Relaxed structures from a DFT study of these cases:
- a Si dangling bond (backed by two Si and one O) with added H near the interface of HfO2/nitrided SiO2 on Si(001)
- a Si dangling bond (backed by two Si and one O) near the interface of HfO2/nitrided SiO2 on Si(001)

They can include metastable forms and reference structures, such as a clean host or a free molecule. Learned potentials proposed many of the starting structures, and made any amorphous part.

A periodic cell (H5Hf33N8O122Si124, net moment 1 μB), relaxed in r2SCAN:
292
Lattice="10.8885 0 0 0 10.8885 0 0.129 1.8907 38.3862" pbc="T T T"
O 0.239 6.103 -0.004
O 2.212 8.249 0.05
Si 6.522 1.237 0.291
Si 1.672 2.221 0.254
Si 9.963 4.977 0.347
Si 7.021 7.465 0.319
Si 9.156 9.76 0.332
Si 4.711 10.548 0.413
Si 3.855 4.431 0.497
Si 1.212 7.157 0.815
Si 2.814 0.555 1.515
Si 5.546 3.131 1.488
Si 0.058 3.257 1.636
Si 8.242 5.953 1.631
Si 5.482 8.683 1.641
Si 8.121 0.402 1.78
Si 10.754 8.733 1.789
Si 2.732 5.856 1.971
Si 6.869 4.522 2.898
Si 1.412 10.099 2.942
Si 4.12 1.886 2.981
Si 9.56 1.861 2.971
Si 9.448 7.315 3.146
Si 4.141 7.35 3.061
Si 1.329 4.497 3.204
Si 6.792 9.935 3.156
Si 5.524 5.904 4.294
Si 0.057 0.529 4.356
Si 5.43 0.508 4.387
Si 8.206 3.222 4.35
Si 2.739 8.719 4.369
Si 2.773 3.17 4.455
Si 10.873 5.953 4.455
Si 8.124 8.629 4.546
Si 6.832 1.864 5.717
Si 4.148 4.596 5.716
Si 1.395 7.336 5.742
Si 9.572 10.041 5.744
Si 1.394 1.83 5.804
Si 9.547 4.559 5.785
Si 4.076 10.071 5.771
Si 6.741 7.165 5.908
H 5.701 6.371 6.858
Si 8.209 0.526 7.085
Si 0.046 3.226 7.139
Si 5.497 3.235 7.092
Si 2.787 5.975 7.077
Si 0.035 8.684 7.109
Si 2.744 0.498 7.179
Si 8.257 5.906 7.195
Si 5.434 8.747 7.163
Si 4.128 1.899 8.491
Si 9.538 1.869 8.481
Si 1.428 4.622 8.466
Si 6.831 4.578 8.493
Si 4.105 7.328 8.491
Si 9.616 7.312 8.515
Si 1.366 10.019 8.5
Si 6.865 10.079 8.489
Si 10.895 0.505 9.831
Si 8.193 3.244 9.842
Si 5.464 5.941 9.843
Si 2.698 8.632 9.836
Si 8.206 8.664 9.833
Si 5.492 0.548 9.86
Si 2.771 3.275 9.856
Si 0.109 5.962 9.889
Si 4.07 10.01 11.103
Si 1.357 1.909 11.154
Si 6.821 1.964 11.24
Si 9.596 4.577 11.185
Si 6.861 7.268 11.184
Si 9.582 9.997 11.2
Si 4.098 4.642 11.28
Si 1.475 7.277 11.33
Si 5.372 8.583 12.43
Si 2.72 11.402 12.42
Si 8.216 11.433 12.451
Si 10.929 3.248 12.595
Si 8.279 5.936 12.561
Si 0.069 8.642 12.605
Si 5.46 3.339 12.668
Si 2.842 5.958 12.814
Si 6.711 10.079 13.55
Si 3.985 1.89 13.819
Si 9.547 1.811 13.893
Si 1.443 10.054 13.864
Si 9.639 7.279 13.999
Si 1.368 4.576 14.103
Si 6.886 4.713 14.051
Si 4.312 7.329 14.194
Si 7.828 8.507 14.742
Si 5.199 11.174 14.941
Si 8.375 3.343 15.216
Si 3.03 9.006 15.234
Si 0.216 11.522 15.209
Si 2.42 2.846 15.304
Si 6.494 6.715 15.361
Si 10.598 5.61 15.493
O 9.516 4.416 15.604
O 4.155 10.129 15.639
O 1.282 1.741 15.796
H 7.984 9.158 16.049
O 5.989 1.017 16.127
O 10.371 10.704 16.423
H 3.109 3.338 16.518
O 7.857 2.743 16.644
O 2.277 8.582 16.622
O 7.272 6.721 16.904
O 10.797 5.884 17.107
Si 7.012 1.502 17.243
O 7.998 11.16 17.583
Si 9.412 10.377 17.674
O 2.296 6.274 17.825
O 4.467 7.819 17.825
O 9.252 8.741 17.82
Si 2.834 7.788 17.933
Si 7.982 7.725 18.024
O 6.063 2.006 18.449
Si 0.879 5.694 18.397
O 6.822 8.754 18.48
O 1.409 4.166 18.786
O 4.214 3.949 18.867
O 10.106 11.014 18.999
Si 5.425 8.23 19.07
Si 5.643 3.298 19.302
O 8.297 6.73 19.316
N 2.403 8.338 19.451
N 6.895 4.339 19.584
Si 2.794 4.219 19.657
O 0.27 6.405 19.734
O 2.723 11.08 19.842
O 5.723 6.888 19.945
O 4.827 9.427 19.962
Si 7.023 5.927 20.075
Si 3.224 9.583 20.229
O 8.394 1.912 20.298
Si 9.587 11.759 20.326
O 2.789 5.523 20.581
O 2.844 2.891 20.681
O 0.083 1.696 20.9
O 5.484 2.69 20.918
O 9.788 4.234 21.096
Hf 1.808 7.288 21.2
Hf 7.74 3.536 21.445
O 9.398 10.605 21.43
Hf 9.749 6.341 21.493
O 10.777 8.269 21.591
Hf 1.934 11.54 21.58
Si 4.083 2.766 21.741
N 7.582 5.7 21.678
Si 10.605 3.039 21.871
N 2.691 9.443 21.864
O 8.335 8.219 21.963
Si 9.587 9.208 22.178
O 0.646 5.895 22.312
O 3.605 1.4 22.493
O 1.076 3.331 22.627
O 9.332 2.508 22.732
O 4.082 3.982 22.808
O 2.993 6.754 22.865
O 5.484 8.17 23.04
Hf 7.122 7.147 23.251
O 7.006 3.406 23.39
Hf 2.154 4.952 23.413
O 1.359 11.312 23.5
O 9.226 6.349 23.657
Hf 3.652 8.539 23.669
O 9.702 9.59 23.755
O 1.452 8.371 24.306
Hf 8.364 2.307 24.543
Hf 3.072 1.275 24.587
O 4.941 2.116 24.627
Hf 5.352 4.131 24.553
O 6.386 5.885 24.762
O 7.104 11.574 24.756
Hf 0.566 9.996 24.944
O 1.088 5.648 24.982
O 3.594 10.278 25.031
O 2.05 3.02 25.05
O 3.611 4.927 25.142
O 7.506 8.296 25.058
O 9.819 11.837 25.074
O 9.913 3.661 25.176
Hf 9.943 5.649 25.341
Hf 8.313 10.099 25.343
O 3.749 7.652 25.507
Hf 0.331 2.294 25.964
Hf 1.949 7.235 26.001
O 1.497 11.503 26.008
O 9.95 9.488 26.293
O 7.718 2.586 26.439
Hf 5.779 1.418 26.473
Hf 6.921 6.859 26.541
O 5.335 3.598 26.617
O 8.493 5.733 26.634
O 3.658 1.618 26.7
Hf 3.22 3.788 26.843
O 1.434 9.071 26.755
O 10.872 6.7 27.043
Hf 3.066 10.398 27.193
O 5.587 8.193 27.329
O 7.702 10.893 27.272
O 10.228 1.806 27.627
O 1.399 3.242 27.591
O 2.624 5.938 27.637
O 5.098 10.637 27.553
O 5.85 5.767 27.921
O 8.1 8.212 28
Hf 10.089 8.491 27.991
Hf 8.291 1.815 28.267
O 6.213 1.955 28.424
Hf 6.572 9.553 28.531
Hf 4.393 7.176 28.613
O 3.088 8.793 28.631
O 1.924 11.233 28.664
O 3.879 3.815 28.841
Hf 5.931 3.918 28.806
Hf 0.899 5.737 28.86
Hf 0.726 1.972 29.195
O 7.922 3.604 29.329
O 10.314 10.028 29.26
O 0.561 7.675 29.355
O 10.7 4.088 29.517
O 5.613 8.316 29.834
Hf 1.529 9.595 29.928
O 9.528 1.705 29.981
O 4.633 6.052 30.323
O 7.368 10.489 30.267
O 2.053 5.671 30.365
O 1.985 2.878 30.6
Hf 3.418 4.376 30.798
O 5.521 3.585 30.891
Hf 9.296 3.698 30.893
O 0.848 11.605 30.935
O 8.805 5.594 31.123
O 3.016 9.791 31.162
Hf 9.725 10.916 31.208
O 0.176 9.274 31.64
Hf 5.469 7.465 31.722
Si 6.697 10.663 31.844
N 5.546 11.953 32.056
Si 6.04 2.664 32.152
O 7.725 2.767 32.307
O 0.139 4.111 32.339
Hf 1.18 2.261 32.394
N 5.713 9.38 32.376
Si 8.462 6.391 32.494
O 9.108 7.898 32.521
N 10.118 1.713 32.603
O 6.885 6.484 32.634
O 0.54 6.676 32.602
Hf 3.997 10.466 32.643
Si 10.706 8.133 32.717
N 8.163 10.973 32.653
O 3.077 3.864 32.815
O 3.986 6.952 32.887
Si 8.585 12.475 33.289
Si 10.876 5.352 33.368
O 5.568 3.436 33.502
O 2.601 12.047 33.484
O 9.278 5.576 33.659
O 2.922 9.488 34.002
Si 4.135 3.879 34.076
O 0.309 8.657 34.16
Si 3.96 6.803 34.487
O 1.036 2.516 34.845
O 0.706 5.047 34.79
Si 1.809 8.63 34.776
O 8.277 1.874 34.874
O 4.247 5.263 34.865
Si 2.492 1.75 35.01
O 2.469 7.168 35.009
O 3.665 2.817 35.213
O 5.125 7.704 35.205
Si 0.433 3.78 35.758
O 9.734 3.697 35.974
O 1.585 9.264 36.233
Si 8.679 2.513 36.325
O 2.509 11.667 36.258
Si 5.126 8.344 36.687
O 4.23 9.698 36.652
Si 2.713 10.194 36.882
O 7.389 3.084 37.153
O 1.209 3.712 37.156
O 6.574 8.733 37.292
O 9.559 12.392 37.269
H 9.584 6.353 37.435
H 4.61 12.087 37.383
O 4.459 7.239 37.641
O 2.908 5.254 38.273
O 8.245 10.479 38.257

A periodic cell (H5Hf33N8O122Si124, charge -1), relaxed in r2SCAN:
292
Lattice="10.8885 0 0 0 10.8885 0 0.129 1.8907 38.3862" pbc="T T T"
O 2.257 8.223 0.043
Si 6.521 1.264 0.295
Si 1.677 2.238 0.263
Si 7.019 7.481 0.329
Si 9.154 9.773 0.332
Si 9.967 4.99 0.354
Si 4.72 10.559 0.418
Si 3.845 4.455 0.507
Si 1.223 7.162 0.82
Si 2.82 0.565 1.513
Si 5.545 3.165 1.5
Si 0.06 3.27 1.643
Si 8.239 5.965 1.635
Si 5.485 8.694 1.658
Si 8.122 0.423 1.773
Si 10.771 8.752 1.765
Si 2.73 5.868 1.995
Si 6.858 4.557 2.933
Si 1.416 10.112 2.944
Si 4.125 1.895 2.978
Si 9.559 1.875 2.977
Si 9.469 7.337 3.119
Si 4.148 7.355 3.089
Si 1.331 4.499 3.221
Si 6.813 9.948 3.158
Si 0.06 0.542 4.359
Si 5.432 0.51 4.385
Si 8.197 3.23 4.36
Si 5.527 5.943 4.371
Si 2.732 8.727 4.379
Si 2.791 3.178 4.46
Si 10.857 5.957 4.451
Si 8.15 8.627 4.528
Si 6.823 1.867 5.728
Si 4.139 4.606 5.749
Si 1.362 7.345 5.742
Si 9.574 10.05 5.736
Si 1.394 1.845 5.805
Si 9.518 4.58 5.799
Si 4.071 10.084 5.779
Si 6.796 7.265 5.865
Si 8.202 0.518 7.083
Si 5.478 3.229 7.105
Si 10.911 3.224 7.138
Si 2.715 5.947 7.058
Si 5.456 8.736 7.114
Si 10.907 8.693 7.116
Si 2.723 0.494 7.182
Si 8.192 5.93 7.189
H 5.349 6.129 7.366
Si 4.279 7.126 8.326
Si 9.539 1.847 8.481
Si 4.119 1.88 8.494
Si 1.396 4.609 8.474
Si 6.795 4.587 8.493
Si 9.597 7.299 8.507
Si 1.387 9.98 8.514
Si 6.848 10.067 8.478
Si 2.782 8.533 9.727
Si 8.19 3.233 9.815
Si 8.191 8.65 9.828
Si 10.902 11.366 9.819
Si 5.482 0.525 9.862
Si 2.764 3.265 9.855
Si 5.473 5.892 9.92
Si 0.095 5.958 9.894
Si 1.355 1.886 11.149
Si 4.048 9.961 11.066
Si 6.818 1.95 11.225
Si 9.586 4.559 11.177
Si 6.862 7.258 11.208
Si 9.576 9.98 11.193
Si 4.084 4.609 11.314
Si 1.5 7.283 11.288
Si 5.365 8.579 12.431
Si 2.724 11.367 12.4
Si 8.208 11.419 12.445
Si 10.924 3.232 12.583
Si 8.283 5.919 12.564
Si 0.076 8.617 12.582
Si 5.458 3.303 12.677
Si 2.82 5.946 12.807
Si 6.71 10.066 13.561
Si 3.983 1.851 13.817
Si 9.543 1.8 13.885
Si 1.434 10.033 13.851
Si 6.882 4.698 14.046
Si 9.649 7.26 13.993
Si 1.361 4.555 14.098
Si 4.301 7.308 14.181
Si 7.831 8.481 14.738
Si 5.185 11.14 14.954
Si 8.373 3.334 15.207
Si 3.015 8.976 15.221
Si 0.212 11.508 15.194
Si 2.418 2.822 15.289
Si 6.486 6.697 15.359
Si 10.594 5.587 15.487
O 9.504 4.402 15.649
O 4.14 10.091 15.648
O 1.278 1.722 15.796
H 7.989 9.122 16.054
O 5.944 0.963 16.177
O 10.367 10.698 16.422
H 3.102 3.312 16.511
O 7.824 2.722 16.625
O 2.267 8.544 16.621
O 7.266 6.712 16.922
O 10.813 5.879 17.107
Si 6.996 1.485 17.242
O 7.998 11.159 17.603
Si 9.413 10.376 17.67
O 4.468 7.814 17.835
O 9.257 8.74 17.84
O 2.315 6.249 17.866
Si 2.837 7.774 17.931
Si 7.983 7.725 18.018
Si 0.878 5.684 18.397
O 6.067 2.006 18.464
O 6.828 8.754 18.493
O 1.398 4.156 18.812
O 4.211 3.956 18.889
O 10.111 11.014 19
Si 5.428 8.233 19.072
Si 5.644 3.3 19.302
O 8.301 6.735 19.328
N 2.407 8.331 19.453
N 6.892 4.345 19.592
Si 2.787 4.213 19.672
O 0.27 6.404 19.738
O 2.719 11.077 19.838
O 5.722 6.894 19.959
O 4.827 9.429 19.965
Si 7.023 5.934 20.076
Si 3.224 9.582 20.226
O 8.399 1.921 20.303
Si 9.588 11.762 20.319
O 2.773 5.498 20.628
O 2.847 2.872 20.688
O 0.084 1.7 20.901
O 5.492 2.692 20.927
O 9.787 4.239 21.093
Hf 1.802 7.297 21.197
Hf 7.738 3.54 21.44
O 9.391 10.616 21.433
Hf 9.746 6.348 21.471
O 10.774 8.281 21.584
Hf 1.94 11.551 21.572
Si 4.091 2.762 21.745
N 7.584 5.705 21.681
Si 10.605 3.044 21.867
N 2.691 9.45 21.863
O 8.332 8.228 21.962
Si 9.584 9.216 22.174
O 0.634 5.91 22.317
O 3.615 1.395 22.497
O 1.075 3.341 22.622
O 9.336 2.516 22.735
O 4.083 3.981 22.81
O 2.993 6.768 22.864
O 5.488 8.178 23.044
Hf 7.128 7.149 23.248
O 7.006 3.412 23.392
Hf 2.156 4.965 23.392
O 1.361 11.32 23.497
O 9.219 6.361 23.663
Hf 3.656 8.549 23.662
O 9.702 9.596 23.753
O 1.451 8.378 24.302
Hf 8.365 2.314 24.541
Hf 3.071 1.281 24.585
O 4.941 2.121 24.628
Hf 5.352 4.137 24.551
O 6.385 5.891 24.763
O 7.105 11.58 24.755
Hf 0.566 10.003 24.939
O 1.091 5.653 24.974
O 3.595 10.285 25.032
O 2.051 3.023 25.052
O 3.61 4.933 25.138
O 7.506 8.304 25.062
O 9.82 11.843 25.073
O 9.913 3.667 25.178
Hf 9.946 5.657 25.335
Hf 8.315 10.105 25.341
O 3.75 7.661 25.504
Hf 0.332 2.3 25.964
Hf 1.95 7.239 25.994
O 1.497 11.508 26.007
O 9.951 9.495 26.292
O 7.719 2.591 26.438
Hf 5.779 1.422 26.471
Hf 6.924 6.864 26.539
O 5.335 3.605 26.616
O 8.497 5.74 26.633
O 3.658 1.623 26.701
Hf 3.219 3.796 26.839
O 1.435 9.076 26.751
O 10.875 6.706 27.039
Hf 3.066 10.403 27.191
O 5.589 8.197 27.329
O 7.702 10.898 27.27
O 10.229 1.812 27.627
O 1.399 3.252 27.59
O 2.624 5.943 27.632
O 5.098 10.64 27.551
O 5.854 5.773 27.923
O 8.104 8.218 28.004
Hf 10.093 8.497 27.99
Hf 8.292 1.819 28.267
O 6.212 1.959 28.422
Hf 6.573 9.559 28.532
Hf 4.393 7.182 28.613
O 3.088 8.797 28.628
O 1.922 11.239 28.66
O 3.88 3.822 28.838
Hf 5.934 3.922 28.803
Hf 0.899 5.74 28.855
Hf 0.727 1.982 29.197
O 7.924 3.606 29.327
O 10.314 10.032 29.261
O 0.562 7.678 29.353
O 10.703 4.089 29.516
O 5.61 8.324 29.833
Hf 1.532 9.605 29.928
O 9.529 1.709 29.979
O 4.629 6.064 30.324
O 7.362 10.499 30.264
O 2.053 5.675 30.359
O 1.989 2.884 30.602
Hf 3.42 4.383 30.798
O 5.523 3.593 30.884
Hf 9.299 3.698 30.899
O 0.849 11.615 30.934
O 8.804 5.595 31.111
O 3.029 9.819 31.143
Hf 9.729 10.924 31.211
O 0.189 9.284 31.642
Hf 5.463 7.478 31.727
Si 6.696 10.675 31.844
Si 6.042 2.678 32.15
N 5.548 11.967 32.057
O 7.727 2.778 32.3
O 0.138 4.121 32.335
Hf 1.183 2.274 32.402
N 5.712 9.393 32.375
Si 8.465 6.4 32.477
O 9.112 7.907 32.491
N 10.117 1.726 32.598
O 6.888 6.495 32.62
O 0.542 6.681 32.587
Hf 3.992 10.479 32.644
N 8.165 10.985 32.649
Si 10.709 8.137 32.709
O 3.08 3.869 32.81
O 3.988 6.954 32.892
Si 8.586 12.486 33.292
Si 10.877 5.363 33.366
O 5.573 3.462 33.491
O 2.6 12.053 33.486
O 9.278 5.593 33.647
O 2.895 9.48 33.959
Si 4.137 3.888 34.075
O 0.294 8.647 34.161
Si 3.959 6.812 34.498
O 1.047 2.539 34.831
O 0.707 5.062 34.784
Si 1.798 8.638 34.773
O 8.273 1.889 34.868
O 4.235 5.268 34.868
Si 2.494 1.761 35.015
O 2.467 7.182 35.013
O 3.681 2.815 35.203
O 5.131 7.701 35.207
Si 0.435 3.796 35.762
O 9.735 3.706 35.954
O 1.578 9.3 36.213
Si 8.674 2.529 36.329
O 2.501 11.685 36.263
O 4.229 9.716 36.587
Si 5.123 8.361 36.689
Si 2.722 10.206 36.877
O 7.386 3.108 37.142
O 1.217 3.728 37.15
O 6.565 8.753 37.292
O 9.556 12.403 37.257
H 9.598 6.366 37.436
H 4.629 12.087 37.387
O 4.427 7.278 37.642
O 8.239 10.495 38.248
O 2.906 5.275 38.267
O 0.377 8.003 38.378

A periodic cell (H5Hf33N8O122Si124, charge -1), relaxed in r2SCAN:
292
Lattice="10.8885 0 0 0 10.8885 0 0.129 1.8907 38.3862" pbc="T T T"
O 0.236 6.125 0.005
O 2.237 8.238 0.045
Si 6.517 1.271 0.3
Si 1.669 2.25 0.261
Si 7.008 7.49 0.322
Si 9.145 9.779 0.33
Si 9.958 4.999 0.364
Si 4.708 10.574 0.428
Si 3.836 4.464 0.502
Si 1.214 7.174 0.831
Si 2.809 0.588 1.522
Si 5.539 3.18 1.49
Si 0.055 3.277 1.646
Si 8.22 5.975 1.631
Si 5.478 8.703 1.655
Si 8.12 0.429 1.774
Si 10.754 8.762 1.772
Si 2.724 5.873 1.994
Si 6.851 4.56 2.936
Si 1.402 10.126 2.939
Si 4.115 1.932 2.976
Si 9.554 1.882 2.98
Si 4.137 7.367 3.085
Si 9.434 7.352 3.117
Si 1.319 4.514 3.223
Si 6.795 9.965 3.153
Si 5.417 0.535 4.365
Si 0.056 0.553 4.361
Si 8.19 3.234 4.359
Si 5.525 5.952 4.367
Si 10.83 5.972 4.43
Si 2.717 8.738 4.355
Si 2.771 3.194 4.463
Si 8.141 8.664 4.525
Si 6.821 1.866 5.721
Si 4.145 4.605 5.746
Si 1.357 7.345 5.704
Si 4.07 10.084 5.741
Si 9.575 10.059 5.746
Si 1.393 1.853 5.812
Si 9.514 4.582 5.792
Si 6.816 7.276 5.848
Si 2.698 5.958 7.017
Si 8.191 0.516 7.085
Si 0.024 3.234 7.136
Si 5.479 3.221 7.1
Si 0.023 8.681 7.101
Si 5.444 8.746 7.073
Si 2.732 0.49 7.169
Si 8.192 5.934 7.182
Si 3.822 7.573 8.237
Si 9.539 1.847 8.482
Si 4.116 1.88 8.491
Si 6.877 4.504 8.482
Si 1.413 4.608 8.47
Si 9.596 7.302 8.502
Si 1.338 10.029 8.491
Si 6.847 10.045 8.477
H 4.807 6.648 9.17
Si 5.493 0.527 9.843
Si 10.881 0.501 9.819
Si 8.219 3.209 9.84
Si 2.764 3.259 9.842
Si 8.201 8.649 9.817
Si 2.641 8.68 9.839
Si 0.099 5.951 9.878
Si 5.72 5.66 10.079
Si 1.356 1.892 11.144
Si 4.081 9.99 11.097
Si 6.822 1.943 11.23
Si 9.6 4.56 11.183
Si 6.932 7.251 11.238
Si 9.579 9.975 11.192
Si 4.091 4.552 11.332
Si 1.479 7.254 11.315
Si 5.376 8.551 12.411
Si 2.727 11.382 12.406
Si 8.214 11.406 12.435
Si 0.048 3.224 12.578
Si 8.313 5.915 12.588
Si 0.076 8.618 12.591
Si 5.466 3.28 12.699
Si 2.847 5.934 12.799
Si 6.717 10.043 13.547
Si 3.995 1.829 13.841
Si 9.552 1.788 13.874
Si 1.452 10.028 13.851
Si 9.677 7.251 14.019
Si 1.38 4.541 14.09
Si 6.899 4.687 14.05
Si 4.322 7.294 14.173
Si 7.849 8.473 14.731
Si 5.197 11.105 14.954
Si 8.395 3.324 15.201
Si 3.03 8.957 15.218
Si 0.219 11.5 15.19
Si 2.425 2.81 15.294
Si 6.51 6.685 15.349
Si 10.624 5.579 15.491
O 9.534 4.388 15.629
O 4.162 10.058 15.668
O 1.276 1.718 15.797
H 7.997 9.123 16.045
O 5.98 0.943 16.156
O 10.372 10.691 16.418
H 3.099 3.31 16.517
O 7.848 2.713 16.622
O 2.275 8.512 16.61
O 7.275 6.707 16.917
O 10.822 5.855 17.115
Si 7.011 1.478 17.234
O 8.009 11.154 17.613
Si 9.423 10.368 17.67
O 4.475 7.797 17.834
O 9.264 8.733 17.838
O 2.324 6.229 17.876
Si 2.844 7.755 17.929
Si 7.99 7.719 18.015
O 6.069 2.006 18.444
Si 0.885 5.667 18.407
O 6.832 8.747 18.488
O 1.401 4.14 18.825
O 4.214 3.948 18.894
O 10.125 11.005 19
Si 5.434 8.224 19.068
Si 5.65 3.292 19.297
O 8.306 6.729 19.325
N 2.411 8.32 19.448
N 6.896 4.339 19.589
Si 2.791 4.201 19.681
O 0.277 6.395 19.742
O 2.721 11.068 19.831
O 5.728 6.889 19.96
O 4.83 9.423 19.957
Si 7.028 5.928 20.074
Si 3.227 9.573 20.219
O 8.409 1.917 20.296
Si 9.597 11.756 20.315
O 2.774 5.482 20.642
O 2.857 2.856 20.692
O 0.092 1.694 20.899
O 5.502 2.679 20.921
O 9.792 4.234 21.092
Hf 1.805 7.294 21.198
Hf 7.744 3.534 21.436
O 9.394 10.613 21.43
Hf 9.751 6.344 21.471
O 10.777 8.277 21.581
Hf 1.95 11.547 21.567
Si 4.104 2.749 21.746
N 7.59 5.699 21.68
Si 10.61 3.038 21.864
N 2.696 9.443 21.857
O 8.336 8.224 21.96
Si 9.587 9.213 22.171
O 0.637 5.91 22.32
O 3.628 1.383 22.497
O 1.081 3.338 22.619
O 9.341 2.51 22.732
O 4.093 3.971 22.807
O 2.999 6.766 22.863
O 5.493 8.176 23.043
Hf 7.132 7.144 23.245
O 7.01 3.406 23.388
Hf 2.163 4.961 23.386
O 1.368 11.317 23.492
O 9.222 6.359 23.662
Hf 3.661 8.547 23.661
O 9.705 9.592 23.75
O 1.455 8.376 24.298
Hf 8.369 2.309 24.538
Hf 3.075 1.277 24.584
O 4.946 2.117 24.628
Hf 5.358 4.132 24.55
O 6.39 5.887 24.762
O 7.109 11.576 24.751
Hf 0.57 10.001 24.936
O 1.096 5.649 24.97
O 3.6 10.282 25.031
O 2.055 3.019 25.05
O 3.615 4.929 25.133
O 7.509 8.301 25.06
O 9.825 11.84 25.071
O 9.916 3.664 25.174
Hf 9.951 5.653 25.333
Hf 8.318 10.101 25.339
O 3.754 7.657 25.501
Hf 0.335 2.298 25.961
Hf 1.953 7.236 25.989
O 1.5 11.505 26.004
O 9.955 9.493 26.29
O 7.719 2.59 26.433
Hf 5.781 1.419 26.471
Hf 6.927 6.862 26.538
O 5.337 3.603 26.615
O 8.501 5.739 26.631
O 3.66 1.621 26.7
O 1.439 9.074 26.747
Hf 3.221 3.794 26.836
O 10.879 6.705 27.035
Hf 3.067 10.402 27.191
O 5.592 8.196 27.327
O 7.703 10.897 27.268
O 10.231 1.812 27.624
O 1.4 3.252 27.588
O 2.627 5.942 27.629
O 5.1 10.639 27.552
O 5.855 5.772 27.922
O 8.105 8.217 28.002
Hf 10.094 8.496 27.988
Hf 8.293 1.821 28.263
O 6.214 1.958 28.421
Hf 6.575 9.558 28.531
Hf 4.394 7.182 28.61
O 3.088 8.798 28.628
O 1.922 11.239 28.659
O 3.88 3.822 28.836
Hf 5.933 3.921 28.802
Hf 0.9 5.739 28.852
Hf 0.727 1.982 29.196
O 7.924 3.607 29.324
O 10.314 10.032 29.258
O 0.562 7.678 29.351
O 10.702 4.09 29.514
O 5.61 8.325 29.832
Hf 1.53 9.606 29.927
O 9.528 1.709 29.976
O 4.628 6.065 30.322
O 7.363 10.498 30.266
O 2.052 5.676 30.357
O 1.989 2.885 30.6
Hf 3.419 4.384 30.796
O 5.521 3.595 30.883
Hf 9.299 3.698 30.898
O 0.846 11.617 30.933
O 8.801 5.595 31.109
O 3.025 9.822 31.144
Hf 9.725 10.926 31.208
O 0.184 9.287 31.639
Hf 5.46 7.48 31.725
Si 6.694 10.677 31.844
Si 6.039 2.68 32.15
N 5.546 11.969 32.057
O 7.723 2.781 32.3
O 0.137 4.126 32.334
Hf 1.18 2.278 32.399
N 5.709 9.395 32.375
Si 8.461 6.402 32.475
O 9.107 7.909 32.489
N 10.112 1.733 32.592
O 6.885 6.497 32.618
O 0.539 6.686 32.587
Hf 3.989 10.482 32.645
N 8.163 10.988 32.649
Si 10.704 8.141 32.708
O 3.076 3.874 32.809
O 3.982 6.961 32.889
Si 8.583 12.491 33.291
Si 10.874 5.368 33.364
O 5.567 3.462 33.492
O 2.596 12.059 33.485
O 9.275 5.595 33.645
O 2.889 9.488 33.962
Si 4.132 3.893 34.075
O 0.287 8.655 34.159
Si 3.951 6.819 34.494
O 1.038 2.545 34.83
O 0.701 5.067 34.785
Si 1.791 8.643 34.773
O 8.269 1.895 34.867
O 4.233 5.276 34.863
Si 2.486 1.767 35.014
O 2.458 7.185 35.007
O 3.672 2.822 35.203
O 5.118 7.714 35.205
Si 0.428 3.802 35.762
O 9.728 3.713 35.955
O 1.571 9.299 36.216
Si 8.668 2.535 36.329
O 2.486 11.69 36.261
O 4.218 9.73 36.593
Si 5.11 8.373 36.686
Si 2.708 10.214 36.88
O 7.379 3.112 37.145
O 1.209 3.733 37.15
O 6.554 8.764 37.286
O 9.55 12.409 37.257
H 9.591 6.375 37.445
H 4.605 12.111 37.397
O 4.412 7.292 37.639
O 8.231 10.502 38.242
O 2.898 5.285 38.259
